Relaxed surfaces of Rh12InSb10Se13 (P3)

Miller indices refer to the conventional cell with roughly a = 8.7 Å, c = 10.8 Å. A slab's termination, or an adsorbate's site, needn't be the most stable one. Unless it was free, the lattice is the bulk crystal's, which may come from another functional.

A (10-11) slab (2 In, 24 Rh, 20 Sb and 26 Se atoms), relaxed in RPBE with the first 48 atoms held:
72
Lattice="8.8774 0 0 4.4387 13.3674 0 0 0 25.3666" pbc="T T F"
Se 6.567 12.376 5.93
Sb 0.93 2.324 5.956
Se 6.598 3.481 5.988
Sb 5.359 6.78 5.956
Se 11.011 7.892 5.978
Sb 9.803 11.258 6.132
Rh 4.308 0.141 6.687
Rh 8.886 0.033 6.788
Rh 4.442 4.48 6.789
Rh 8.873 8.934 6.778
Rh 8.758 4.474 6.948
Rh 4.307 8.917 6.971
Sb 6.603 1.218 7.423
Se 3.236 2.28 7.392
Se 7.671 6.764 7.387
Se 12.167 11.208 7.384
Sb 2.188 5.664 7.467
Sb 6.626 10.15 7.475
Sb 1.114 0.024 9.088
Se 8.877 3.391 9.086
Sb 5.524 4.509 9.093
Se 4.439 7.904 9.126
Sb 9.977 8.974 9.091
In 8.877 12.297 9.082
Rh 6.644 6.784 9.836
Rh 2.237 2.309 9.856
Rh 6.674 2.275 9.903
Rh 2.275 6.743 9.895
Rh 6.571 11.114 9.94
Rh 11.228 11.158 9.878
Se 7.801 0.028 10.631
Se 3.358 4.512 10.641
Sb 8.877 5.61 10.646
Se 7.794 8.955 10.637
Se 4.439 9.99 10.593
Se 4.439 1.17 10.657
Se 6.655 3.381 12.25
Sb 5.551 6.755 12.247
Se 11.091 7.829 12.239
Sb 9.999 11.197 12.209
Se 6.646 12.269 12.233
Sb 1.124 2.289 12.251
Rh 4.395 9.034 12.899
Rh 8.877 0.02 12.982
Rh 4.405 0.082 13.024
Rh 4.439 4.486 12.989
Rh 8.877 8.928 12.978
Rh 8.836 4.518 13.06
Se 7.759 6.735 13.738
Se 12.195 11.18 13.724
Sb 6.667 1.191 13.771
Se 3.33 2.283 13.765
Sb 2.242 5.646 13.793
Sb 6.653 10.064 13.755
Sb 1.068 0.147 15.394
Sb 5.518 4.6 15.419
Sb 9.971 9.003 15.429
Se 8.886 12.391 15.396
Se 8.877 3.522 15.52
In 4.417 7.982 15.551
Rh 2.272 2.447 15.929
Rh 11.213 11.345 15.935
Rh 6.891 6.829 15.97
Rh 6.666 11.237 16.025
Rh 6.702 2.319 16.071
Rh 10.968 6.655 16.134
Se 7.719 0.191 16.878
Sb 4.415 1.343 16.879
Se 3.288 4.608 16.901
Se 8.812 5.67 16.874
Se 7.703 9.093 16.874
Se 4.469 10.424 16.877

A (10-11) slab (2 In, 24 Rh, 20 Sb and 26 Se atoms), relaxed in RPBE with the first 48 atoms held:
72
Lattice="8.8774 0 0 4.4387 13.3674 0 0 0 25.3666" pbc="T T F"
Se 7.715 0.205 5.975
Sb 4.407 1.354 5.977
Se 3.281 4.619 5.954
Se 8.805 5.676 5.979
Se 7.699 9.103 5.977
Se 4.461 10.431 5.969
Rh 10.96 6.667 6.722
Rh 6.695 2.333 6.782
Rh 6.659 11.254 6.817
Rh 2.26 2.457 6.921
Rh 6.876 6.836 6.869
Rh 11.202 11.357 6.907
Se 8.87 3.534 7.34
In 4.41 7.994 7.313
Sb 5.507 4.609 7.441
Sb 9.963 9.013 7.431
Sb 1.06 0.157 7.465
Se 8.881 12.404 7.462
Sb 6.667 1.208 9.078
Se 3.304 2.304 9.086
Sb 2.227 5.66 9.062
Se 7.747 6.749 9.092
Sb 6.641 10.087 9.078
Se 12.186 11.197 9.108
Rh 4.405 0.082 9.843
Rh 8.836 4.518 9.807
Rh 8.877 0.02 9.885
Rh 4.439 4.486 9.878
Rh 8.877 8.928 9.888
Rh 4.395 9.034 9.968
Sb 1.124 2.289 10.616
Se 6.655 3.381 10.617
Sb 5.551 6.755 10.62
Se 11.091 7.829 10.628
Se 6.646 12.269 10.634
Sb 9.999 11.197 10.657
Se 7.801 0.028 12.235
Se 4.439 1.17 12.209
Se 3.358 4.512 12.225
Sb 8.877 5.61 12.22
Se 7.794 8.955 12.229
Se 4.439 9.99 12.274
Rh 6.571 11.114 12.926
Rh 2.237 2.309 13.01
Rh 6.674 2.275 12.963
Rh 2.275 6.743 12.972
Rh 6.644 6.784 13.03
Rh 11.228 11.158 12.989
Se 8.896 3.36 13.725
Se 4.465 7.87 13.746
Sb 10.005 8.96 13.738
Sb 1.14 0.026 13.75
Sb 5.552 4.504 13.752
In 8.834 12.307 13.756
Sb 6.619 1.21 15.436
Sb 2.201 5.649 15.389
Sb 6.64 10.138 15.387
Se 3.254 2.278 15.469
Se 7.689 6.757 15.474
Se 12.2 11.197 15.477
Rh 8.771 4.457 15.876
Rh 4.325 8.901 15.889
Rh 0.032 0.026 16.057
Rh 4.463 4.473 16.058
Rh 8.897 8.921 16.064
Rh 4.322 0.138 16.168
Sb 9.817 11.249 16.661
Sb 0.938 2.318 16.889
Se 6.617 3.478 16.859
Sb 5.377 6.767 16.91
Se 11.026 7.881 16.874
Se 6.583 12.374 16.925

A (10-11) slab with H added as an adsorbate (1 H, 2 In, 24 Rh, 20 Sb and 26 Se atoms), relaxed in RPBE with the first 48 atoms held:
73
Lattice="8.8774 0 0 4.4387 13.3674 0 0 0 25.3666" pbc="T T F"
Se 6.567 12.376 5.93
Sb 0.93 2.324 5.956
Se 6.598 3.481 5.988
Sb 5.359 6.78 5.956
Se 11.011 7.892 5.978
Sb 9.803 11.258 6.132
Rh 4.308 0.141 6.687
Rh 8.886 0.033 6.788
Rh 4.442 4.48 6.789
Rh 8.873 8.934 6.778
Rh 8.758 4.474 6.948
Rh 4.307 8.917 6.971
Sb 6.603 1.218 7.423
Se 3.236 2.28 7.392
Se 7.671 6.764 7.387
Se 12.167 11.208 7.384
Sb 2.188 5.664 7.467
Sb 6.626 10.15 7.475
Sb 1.114 0.024 9.088
Se 8.877 3.391 9.086
Sb 5.524 4.509 9.093
Se 4.439 7.904 9.126
Sb 9.977 8.974 9.091
In 8.877 12.297 9.082
Rh 6.644 6.784 9.836
Rh 2.237 2.309 9.856
Rh 6.674 2.275 9.903
Rh 2.275 6.743 9.895
Rh 6.571 11.114 9.94
Rh 11.228 11.158 9.878
Se 7.801 0.028 10.631
Se 3.358 4.512 10.641
Sb 8.877 5.61 10.646
Se 7.794 8.955 10.637
Se 4.439 9.99 10.593
Se 4.439 1.17 10.657
Se 6.655 3.381 12.25
Sb 5.551 6.755 12.247
Se 11.091 7.829 12.239
Sb 9.999 11.197 12.209
Se 6.646 12.269 12.233
Sb 1.124 2.289 12.251
Rh 4.395 9.034 12.899
Rh 8.877 0.02 12.982
Rh 4.405 0.082 13.024
Rh 4.439 4.486 12.989
Rh 8.877 8.928 12.978
Rh 8.836 4.518 13.06
Se 7.775 6.757 13.713
Se 12.193 11.183 13.722
Sb 6.663 1.189 13.771
Se 3.322 2.282 13.773
Sb 2.235 5.64 13.794
Sb 6.655 10.052 13.754
Sb 1.054 0.139 15.393
Sb 9.931 8.995 15.421
Se 8.867 12.386 15.39
Se 8.829 3.541 15.507
Sb 5.48 4.605 15.47
In 4.349 7.961 15.647
Rh 2.231 2.439 15.924
Rh 11.195 11.335 15.924
Rh 6.65 11.225 16.018
Rh 6.661 2.306 16.072
Rh 10.884 6.631 16.133
Rh 6.797 6.816 16.064
Se 7.697 0.184 16.866
Sb 4.375 1.34 16.878
Se 3.208 4.588 16.895
Se 8.727 5.592 16.943
Se 7.698 9.088 16.877
Se 4.448 10.424 16.877
H 6.075 6.765 17.473

A (10-11) slab with H added as an adsorbate (1 H, 2 In, 24 Rh, 20 Sb and 26 Se atoms), relaxed in RPBE with the first 48 atoms held:
73
Lattice="8.8774 0 0 4.4387 13.3674 0 0 0 25.3666" pbc="T T F"
Se 7.715 0.205 5.975
Sb 4.407 1.354 5.977
Se 3.281 4.619 5.954
Se 8.805 5.676 5.979
Se 7.699 9.103 5.977
Se 4.461 10.431 5.969
Rh 10.96 6.667 6.722
Rh 6.695 2.333 6.782
Rh 6.659 11.254 6.817
Rh 2.26 2.457 6.921
Rh 6.876 6.836 6.869
Rh 11.202 11.357 6.907
Se 8.87 3.534 7.34
In 4.41 7.994 7.313
Sb 5.507 4.609 7.441
Sb 9.963 9.013 7.431
Sb 1.06 0.157 7.465
Se 8.881 12.404 7.462
Sb 6.667 1.208 9.078
Se 3.304 2.304 9.086
Sb 2.227 5.66 9.062
Se 7.747 6.749 9.092
Sb 6.641 10.087 9.078
Se 12.186 11.197 9.108
Rh 4.405 0.082 9.843
Rh 8.836 4.518 9.807
Rh 8.877 0.02 9.885
Rh 4.439 4.486 9.878
Rh 8.877 8.928 9.888
Rh 4.395 9.034 9.968
Sb 1.124 2.289 10.616
Se 6.655 3.381 10.617
Sb 5.551 6.755 10.62
Se 11.091 7.829 10.628
Se 6.646 12.269 10.634
Sb 9.999 11.197 10.657
Se 7.801 0.028 12.235
Se 4.439 1.17 12.209
Se 3.358 4.512 12.225
Sb 8.877 5.61 12.22
Se 7.794 8.955 12.229
Se 4.439 9.99 12.274
Rh 6.571 11.114 12.926
Rh 2.237 2.309 13.01
Rh 6.674 2.275 12.963
Rh 2.275 6.743 12.972
Rh 6.644 6.784 13.03
Rh 11.228 11.158 12.989
Se 8.858 3.374 13.712
Sb 5.557 4.504 13.749
Sb 10.012 8.953 13.725
In 8.827 12.325 13.742
Sb 1.144 0.035 13.751
Se 4.465 7.867 13.75
Se 7.713 6.749 15.421
Sb 6.662 10.142 15.377
Sb 6.655 1.242 15.45
Se 3.274 2.291 15.478
Sb 2.223 5.645 15.454
Se 12.232 11.214 15.471
Rh 4.348 8.918 15.883
Rh 0.058 0.039 16.062
Rh 4.516 4.481 16.068
Rh 8.826 4.495 16.05
Rh 8.915 8.912 16.053
Rh 4.351 0.15 16.169
Sb 9.83 11.252 16.584
Se 6.651 3.469 16.908
Sb 5.422 6.782 16.892
Se 11.074 7.915 16.866
Se 6.611 12.375 16.919
Sb 1.019 2.309 16.974
H 9.016 5.131 17.483

A (10-11) slab (2 In, 24 Rh, 20 Sb and 26 Se atoms), relaxed in r2SCAN+rVV10 with the first 36 atoms held:
72
Lattice="8.7297 0 0 4.3649 13.1462 0 0 0 25.1843" pbc="T T F"
Sb 1.095 0.024 10.287
Se 8.73 3.337 10.284
Sb 5.43 4.434 10.292
Se 4.365 7.781 10.328
Sb 9.805 8.828 10.29
In 8.73 12.103 10.285
Rh 2.196 2.27 11.039
Rh 6.532 6.671 11.025
Rh 6.565 2.238 11.085
Rh 2.235 6.634 11.077
Rh 6.468 10.936 11.117
Rh 11.031 10.975 11.061
Se 7.672 0.027 11.801
Se 4.365 1.153 11.829
Se 3.304 4.437 11.811
Sb 8.73 5.515 11.816
Se 7.662 8.806 11.808
Se 4.365 9.827 11.766
Sb 1.108 2.252 13.397
Se 6.544 3.323 13.396
Sb 5.461 6.644 13.397
Se 10.907 7.7 13.382
Sb 9.834 11.013 13.355
Se 6.536 12.064 13.378
Rh 4.325 8.88 14.041
Rh 8.73 0.022 14.115
Rh 4.365 4.412 14.12
Rh 8.73 8.783 14.113
Rh 4.333 0.078 14.157
Rh 8.693 4.445 14.192
Sb 6.556 1.191 14.906
Se 3.246 2.266 14.899
Sb 2.193 5.573 14.922
Se 7.619 6.637 14.894
Sb 6.53 9.922 14.907
Se 11.981 11.011 14.877
Sb 0.938 2.281 7.196
Se 6.487 3.406 7.233
Sb 5.294 6.665 7.196
Se 10.831 7.748 7.222
Se 6.46 12.157 7.176
Sb 9.657 11.069 7.363
Rh 4.248 0.133 7.931
Rh 0.01 0.029 8.021
Rh 4.368 4.402 8.023
Rh 8.727 8.784 8.012
Rh 8.622 4.392 8.173
Rh 4.25 8.764 8.198
Se 3.19 2.238 8.629
Se 7.551 6.646 8.62
Se 11.968 11.016 8.621
Sb 6.495 1.189 8.651
Sb 2.155 5.569 8.692
Sb 6.523 9.98 8.701
Sb 1.05 0.146 16.495
Sb 5.42 4.529 16.516
Sb 9.809 8.856 16.525
Se 8.741 12.194 16.494
Se 8.73 3.476 16.606
In 4.348 7.842 16.609
Rh 2.229 2.402 17.038
Rh 11.02 11.156 17.048
Rh 6.755 6.71 17.083
Rh 6.561 11.065 17.136
Rh 6.59 2.293 17.167
Rh 10.801 6.562 17.22
Se 7.605 0.197 17.967
Sb 4.341 1.311 17.971
Se 3.24 4.538 17.979
Se 8.669 5.554 17.963
Se 7.59 8.943 17.959
Se 4.395 10.219 17.951

A (10-11) slab (2 In, 24 Rh, 20 Sb and 26 Se atoms), relaxed in r2SCAN+rVV10 with the first 36 atoms held:
72
Lattice="8.7297 0 0 4.3649 13.1462 0 0 0 25.1623" pbc="T T F"
Sb 9.834 11.013 10.241
Sb 1.108 2.252 10.282
Se 6.544 3.323 10.281
Sb 5.461 6.644 10.283
Se 10.907 7.7 10.268
Se 6.536 12.064 10.264
Rh 4.325 8.88 10.927
Rh 8.73 0.022 11.001
Rh 4.333 0.078 11.043
Rh 4.365 4.412 11.006
Rh 8.73 8.783 10.999
Rh 8.693 4.445 11.078
Sb 6.556 1.191 11.792
Se 3.246 2.266 11.785
Sb 2.193 5.573 11.807
Se 7.619 6.637 11.78
Sb 6.53 9.922 11.793
Se 11.981 11.011 11.763
Sb 1.065 0.087 13.362
Se 8.73 3.434 13.399
Sb 5.441 4.48 13.361
In 4.365 7.755 13.356
Sb 9.825 8.822 13.357
Se 8.73 12.135 13.355
Rh 2.167 2.324 14.096
Rh 6.6 2.287 14.148
Rh 6.666 6.628 14.132
Rh 10.926 11.068 14.11
Rh 10.833 6.588 14.188
Rh 6.565 11.036 14.155
Se 8.73 5.479 14.837
Se 7.669 0.089 14.882
Sb 4.365 1.167 14.886
Se 3.298 4.458 14.879
Se 7.672 8.825 14.871
Se 4.365 9.951 14.9
Sb 1.314 0.008 7.183
Sb 5.612 4.379 7.167
Sb 9.974 8.777 7.171
Se 8.827 3.191 7.307
Se 4.451 7.637 7.275
In 8.758 11.96 7.471
Rh 6.544 6.638 8.008
Rh 11.065 10.935 8.039
Rh 2.259 2.258 8.067
Rh 2.316 6.657 8.122
Rh 6.452 10.961 8.126
Rh 6.648 2.263 8.18
Se 7.74 0.001 8.588
Se 3.377 4.436 8.613
Se 7.709 8.796 8.603
Se 4.393 9.781 8.552
Se 4.442 1.193 8.703
Sb 8.779 5.479 8.666
Sb 5.462 6.641 16.443
Sb 1.11 2.24 16.48
Se 6.528 3.283 16.529
Se 10.89 7.665 16.521
Sb 9.841 11.01 16.494
Se 6.54 12.061 16.551
Rh 4.302 4.362 17.02
Rh 8.685 4.515 17.005
Rh 8.664 8.739 17.02
Rh 13.034 13.128 17.025
Rh 4.32 0.091 17.144
Rh 4.321 8.924 17.052
Se 3.294 2.204 17.94
Sb 2.176 5.424 17.934
Se 7.655 6.584 17.894
Sb 6.548 9.803 17.944
Se 12.019 10.978 17.936
Sb 6.566 1.043 17.978

A (10-12) slab (3 In, 36 Rh, 30 Sb and 39 Se atoms), relaxed in r2SCAN+rVV10 with the first 38 atoms held:
108
Lattice="8.7297 0 0 0 18.5551 0 0 0 27.1528" pbc="T T F"
Sb 6.556 15.302 11.219
Rh 4.365 0.045 11.552
Rh 8.693 0.053 11.63
Sb 5.461 2.391 11.614
Se 3.246 16.318 11.571
Se 2.178 3.392 11.952
Se 4.365 12.705 11.959
Se 3.307 9.079 12.285
Rh 2.2 11.402 12.347
Rh 6.561 11.447 12.315
Sb 1.065 13.737 12.332
Sb 2.193 0.873 12.694
Se 0 10.131 12.688
Se 7.619 1.885 13.023
Rh 0 4.169 13.002
Rh 4.325 4.285 12.967
Sb 1.104 6.524 13.031
Se 6.536 7.507 13.403
Se 0 16.881 13.482
Se 7.669 13.233 13.765
Rh 6.6 15.55 13.806
Rh 2.167 15.602 13.769
Sb 5.441 17.88 13.795
Sb 6.53 4.978 14.13
Sb 4.365 14.248 14.129
Se 3.252 6.015 14.465
Rh 4.365 8.303 14.465
Rh 8.698 8.342 14.524
Sb 5.473 10.644 14.532
In 4.365 2.414 14.882
Se 2.179 11.655 14.888
Rh 6.666 1.093 15.238
Sb 1.095 3.42 15.239
Se 3.298 17.353 15.219
Rh 2.103 1.037 15.277
Se 0 18.33 15.519
Sb 2.191 9.141 15.601
Rh 0 12.44 15.934
Se 6.842 4.469 7.103
Rh 8.635 6.142 7.278
Rh 4.798 5.974 7.509
Se 6.647 9.716 7.498
Sb 1.113 8.361 7.583
Se 0.088 18.441 7.664
Se 7.536 14.844 7.849
Sb 5.655 1.13 7.879
Rh 6.593 17.269 8.249
Rh 2.36 17.509 8.206
Se 4.394 16.193 8.283
Sb 6.708 7.246 8.426
Se 3.517 7.944 8.488
Rh 4.556 10.353 8.65
Rh 0.059 10.394 8.667
Sb 5.583 12.87 8.684
Se 2.173 13.703 8.955
Se 4.347 4.344 9.169
Se 3.376 0.799 9.32
Rh 6.477 3.15 9.361
Sb 1.113 5.391 9.393
Rh 2.249 3.095 9.489
Sb 8.725 1.754 9.597
Sb 2.292 11.203 9.695
Se 7.688 12.155 10.064
Rh 0.007 14.434 10.061
Rh 4.314 14.516 10.16
Sb 1.061 16.779 10.219
Se 6.516 17.816 10.545
In 0.005 8.574 10.586
Rh 2.316 7.255 10.74
Se 7.657 4.928 10.821
Rh 6.489 7.214 10.927
Sb 5.478 9.586 10.89
Se 4.361 5.93 11.146
Se 7.63 10.14 15.928
Rh 4.322 12.436 16.016
Sb 1.085 14.8 15.963
Se 6.515 15.799 16.31
Se 0.008 6.603 16.376
Se 7.631 2.941 16.602
Rh 2.128 5.316 16.743
Rh 6.611 5.299 16.706
Sb 5.406 7.609 16.752
Se 4.396 4.103 17.047
Sb 6.533 13.287 17.037
Se 3.248 14.261 17.342
Rh 8.693 16.667 17.313
Sb 5.473 0.332 17.423
Rh 4.319 16.519 17.413
Se 2.118 1.262 17.817
Rh 6.584 9.58 18.004
Se 4.366 10.72 17.956
Rh 2.232 9.396 18.106
Se 3.245 7.156 18.175
Sb 0.993 11.68 18.227
Sb 8.702 8.252 18.538
Rh 8.552 2.046 18.577
Rh 4.282 2.286 18.573
Sb 2.121 17.277 18.658
Sb 0.974 4.311 18.941
Se 7.533 18.167 18.949
Se 7.192 5.397 19.164
In 8.669 14.698 19.173
Rh 2.335 13.526 19.387
Rh 6.316 13.534 19.544
Se 7.536 11.279 19.632
Sb 5.476 15.929 19.672
Sb 6.437 2.877 19.803
Se 4.273 12.233 19.939

A (10-10) slab (2 In, 24 Rh, 20 Sb and 26 Se atoms), relaxed in r2SCAN+rVV10 with the first 30 atoms held:
72
Lattice="8.7297 0 0 0 10.7548 0 0 0 29.5245" pbc="T T F"
Se 7.672 5.786 11.626
Sb 1.108 8.524 11.652
Rh 6.666 3.563 12.285
Rh 2.103 3.563 12.353
Sb 5.441 1.363 12.889
Se 3.246 9.4 12.872
Se 0 0.528 13.522
Se 0 3.028 13.522
Rh 0 7.112 13.522
Rh 4.333 7.183 13.524
Sb 6.556 8.524 13.497
Se 2.171 5.786 13.554
Se 3.298 2.218 14.143
Sb 5.469 4.913 14.14
Rh 2.167 0.021 14.73
Rh 6.6 0.021 14.794
Se 7.616 5.786 15.386
Sb 1.065 8.524 15.417
Rh 8.69 3.563 15.928
Rh 4.365 3.524 16.042
Sb 2.165 4.913 16.037
Se 4.365 7.622 16.042
Sb 4.365 10.285 16.042
Se 6.543 2.218 16.067
Sb 1.097 1.363 16.687
Se 7.669 9.4 16.658
Rh 2.2 7.183 17.329
Rh 6.561 7.183 17.273
Se 3.254 2.218 17.915
Sb 5.46 4.913 17.949
Rh 6.451 10.569 7.301
Se 3.281 5.894 7.796
Sb 5.32 8.367 7.901
Rh 4.301 3.719 8.344
Se 2.155 2.424 8.395
Se 0.026 7.599 8.521
Sb 8.654 10.271 8.464
Rh 8.695 3.548 8.719
Sb 6.503 4.867 8.685
Sb 5.371 1.346 8.994
Se 3.227 9.362 9.083
Rh 2.213 7.175 9.743
Rh 6.572 7.182 9.823
Se 7.55 2.219 10.358
Sb 1.144 4.94 10.462
Sb 2.199 1.398 10.88
Rh 8.69 0.04 11.012
In 4.341 4.056 11.008
Se 4.372 6.73 11.031
Se 6.546 9.417 11.037
Rh 4.362 10.718 10.963
In 0.03 4.029 18.541
Se 8.708 6.698 18.477
Rh 4.297 0.022 18.616
Sb 6.535 1.394 18.595
Se 2.143 9.39 18.609
Rh 8.691 10.706 18.59
Se 3.297 5.803 19.161
Sb 5.514 8.55 19.196
Rh 2.398 3.547 19.902
Rh 6.478 3.608 19.967
Sb 1.043 1.383 20.477
Se 7.598 9.343 20.514
Rh 4.322 7.073 20.888
Rh 8.551 7.086 20.877
Sb 2.094 8.374 21.043
Se 4.32 0.466 21.068
Se 4.388 2.898 21.228
Se 6.373 5.854 21.209
Sb 0.813 4.751 21.421
Se 7.871 2.709 21.874
Rh 2.313 10.697 22.109

A (20-21) slab (3 In, 36 Rh, 30 Sb and 39 Se atoms), relaxed in r2SCAN+rVV10 with the first 45 atoms held:
108
Lattice="8.7297 0 0 4.3649 22.7995 0 0 0 26.6749" pbc="T T F"
Rh 6.532 8.93 11.112
Rh 8.73 20.248 11.138
Rh 2.235 8.908 11.173
Rh 4.328 20.299 11.198
Se 8.73 5.519 11.304
Se 7.662 11.197 11.287
Se 11.984 22.6 11.28
Sb 6.558 21.582 11.595
Se 6.536 14.759 11.914
Sb 1.095 2.331 12.205
Sb 8.73 8.031 12.187
Sb 9.834 13.741 12.177
Rh 2.196 4.697 12.32
Rh 4.365 16.021 12.324
Rh 8.698 16.087 12.349
Rh 6.565 4.679 12.372
In 4.365 1.303 12.493
Se 3.304 6.992 12.475
Se 7.611 18.394 12.47
Sb 10.921 17.361 12.768
Se 2.178 10.559 13.102
Se 4.365 3.836 13.384
Sb 5.461 9.547 13.403
Rh 4.325 11.874 13.417
Sb 9.805 20.953 13.387
Rh 6.666 0.429 13.546
Rh 8.73 11.8 13.512
Rh 2.103 0.406 13.611
Se 3.252 14.151 13.642
Se 7.672 2.745 13.661
Se 4.365 19.955 13.707
Sb 6.53 13.111 13.967
Se 6.544 6.35 14.302
Se 4.365 22.314 14.536
Sb 1.108 5.319 14.594
Sb 5.43 16.724 14.58
Rh 4.365 7.595 14.705
Rh 6.532 19.076 14.679
Rh 10.965 19.055 14.739
Rh 8.693 7.646 14.764
Se 7.619 9.946 14.846
Se 8.73 15.665 14.87
Se 7.662 21.343 14.854
Sb 2.193 8.929 15.161
Se 2.171 2.105 15.481
Se 2.067 9.146 7.132
Sb 5.13 8.057 7.435
Se 3.358 12.908 7.642
Rh 8.612 10.101 7.738
Rh 4.192 10.432 7.911
Sb 6.508 11.531 7.966
Se 6.466 4.838 8.366
Sb 0.9 3.687 8.635
Sb 5.275 14.789 8.613
Rh 4.352 6.017 8.839
Se 7.459 8.321 8.808
Rh 6.674 17.288 8.929
Rh 8.6 6.01 8.975
Se 7.465 19.479 9.008
Sb 2.127 7.322 9.115
In 8.697 14.021 9.198
Se 2.108 0.505 9.529
Sb 9.83 10.788 9.822
Rh 4.251 1.805 9.895
Rh 11.016 13.086 9.926
Se 8.739 16.573 9.873
Rh 8.734 1.721 10.034
Se 3.192 4.043 9.98
Rh 6.435 13.03 10.056
Se 3.245 15.397 10.104
Sb 9.664 22.336 10.073
Se 4.386 9.818 10.164
Sb 6.497 3.033 10.302
Se 10.935 19.04 10.69
Sb 5.446 6.585 11.034
Se 4.353 12.178 10.985
Sb 5.45 17.982 11.039
Sb 5.565 1.112 15.749
Rh 11.021 14.834 15.715
Sb 9.82 12.493 15.819
Rh 6.562 14.772 15.834
Rh 4.321 3.417 15.884
Rh 8.734 3.374 15.927
Sb 8.732 18.155 15.897
Se 3.264 5.701 16.018
In 4.414 11.575 16.19
Se 3.405 17.387 16.165
Sb 6.542 4.683 16.326
Se 10.841 20.667 16.747
Rh 4.261 21.905 16.848
Se 4.383 14.205 16.854
Sb 5.331 19.516 16.941
Rh 8.771 21.944 16.87
Sb 5.418 8.345 16.976
Rh 6.804 10.579 16.966
Rh 2.143 10.48 17.127
Se 7.6 12.959 17.196
Se 7.64 1.425 17.284
Se 8.777 7.343 17.308
Sb 2.177 0.35 17.44
Rh 2.297 6.394 18.059
Se 8.745 9.685 18.098
Sb 0.962 4.152 18.22
Rh 6.635 6.41 18.155
Se 4.371 2.981 18.325
Se 3.273 8.732 18.448
Rh 2.325 2.235 19.151
Sb 4.434 5.543 19.229
